Relaxed point defects in Ho3Ni6Al2 (Im-3m)

Each is one defect in a periodic cell, named by the atoms that it adds and removes. Nearby atoms may have rearranged, and its site needn't be the most stable one. Unless it was free, the lattice is the bulk crystal's, which may come from another functional.

One interstitial C atom (Al4CHo6Ni12), relaxed in r2SCAN with the lattice free:
23
Lattice="4.3959 4.3959 -4.3959 4.3959 4.3959 4.3959 4.3959 -4.3959 4.3959" pbc="T T T"
Al 6.564 6.564 -2.176
Ho 4.367 4.366 -1.88
Ni 7.308 4.366 -1.433
Ho 8.762 2.464 0.022
Ni 2.912 2.911 0.022
Ni 5.821 2.911 0.022
Ni 5.821 5.821 0.022
Ho 8.762 6.267 0.022
C 8.762 8.762 0.022
Ni 4.367 1.425 1.476
Ni 7.308 4.366 1.476
Ni 10.217 4.366 1.476
Ho 4.367 4.366 1.923
Al 6.564 2.168 2.22
Al 6.564 6.564 2.22
Al 10.96 6.564 2.22
Ni 5.821 -0.03 2.963
Ni 8.762 2.911 2.963
Ni 8.762 5.821 2.963
Ni 7.308 1.425 4.418
Ho 6.861 4.366 4.418
Ho 10.664 4.366 4.418
Ni 8.762 2.911 5.872
